Relaxed point defects in Hf5BN4 (I4/m)

Each is one defect in a periodic cell, named by the atoms that it adds and removes. Nearby atoms may have rearranged, and its site needn't be the most stable one. Unless it was free, the lattice is the bulk crystal's, which may come from another functional.

One N vacancy (B8Hf40N31), relaxed in r2SCAN:
79
Lattice="-7.2628 7.2628 0 7.2628 0 9.1281 14.5256 14.5256 18.2561" pbc="T T T"
N -1.456 4.368 2.296
Hf -5.091 7.988 2.281
Hf 1.459 2.907 4.563
N 0.734 5.069 4.567
N -2.196 6.526 4.562
Hf -2.916 8.719 4.562
N 4.368 1.439 6.84
Hf 3.637 3.624 6.843
Hf 0.711 5.092 6.841
N 2.892 5.825 6.845
B 0.001 7.26 6.845
Hf 2.172 7.988 6.847
N -1.456 11.631 6.832
Hf -0.703 9.46 6.858
N 6.514 2.177 9.128
B 3.646 3.647 9.128
Hf 5.8 4.336 9.128
Hf 2.919 5.819 9.128
N 5.054 6.529 9.128
N 2.183 7.998 9.128
Hf 4.338 8.723 9.128
Hf 1.454 10.114 9.128
B 3.617 10.907 9.128
N 8.711 2.879 11.429
Hf 5.098 6.544 11.398
B 7.265 7.253 11.404
N 4.365 8.698 11.413
Hf 6.551 9.433 11.414
Hf 3.615 10.9 11.401
N 5.825 11.631 11.41
N 2.914 13.091 11.424
Hf 2.167 15.221 11.396
Hf 7.988 5.068 11.461
Hf 10.178 5.811 13.687
Hf 7.255 7.27 13.682
N 9.463 8 13.686
N 6.521 9.459 13.696
Hf 8.722 10.17 13.693
B 3.63 10.894 13.689
B 10.893 10.894 13.695
Hf 5.812 11.604 13.698
N 7.997 12.332 13.689
N 5.067 13.789 13.694
Hf 7.255 14.532 13.702
Hf 4.346 15.982 13.694
Hf 7.988 12.331 15.923
Hf 12.361 6.544 15.986
N 11.628 8.698 15.971
N 8.711 10.142 15.955
Hf 10.878 10.9 15.983
N 10.177 13.091 15.96
B 7.265 14.516 15.98
Hf 9.43 15.221 15.988
Hf 6.551 16.696 15.971
N 5.825 18.894 15.974
Hf 14.493 7.339 18.256
N 13.796 9.458 18.256
Hf 13.063 11.591 18.256
Hf 10.217 13.108 18.256
N 12.325 13.784 18.256
Hf 14.514 14.535 18.256
N 9.469 15.284 18.256
Hf 11.62 15.986 18.256
Hf 8.735 17.431 18.256
N 8.001 19.593 18.256
N 15.964 10.162 20.538
Hf 15.237 12.355 20.543
Hf 12.34 13.82 20.541
B 14.526 14.523 20.539
N 11.631 15.964 20.544
Hf 13.823 16.723 20.527
Hf 10.9 18.149 20.541
N 10.155 20.351 20.539
Hf 17.441 13.074 22.826
N 16.726 15.263 22.826
N 13.784 16.722 22.817
Hf 13.075 18.867 22.815
Hf 19.603 13.82 25.1
N 15.964 17.425 25.102
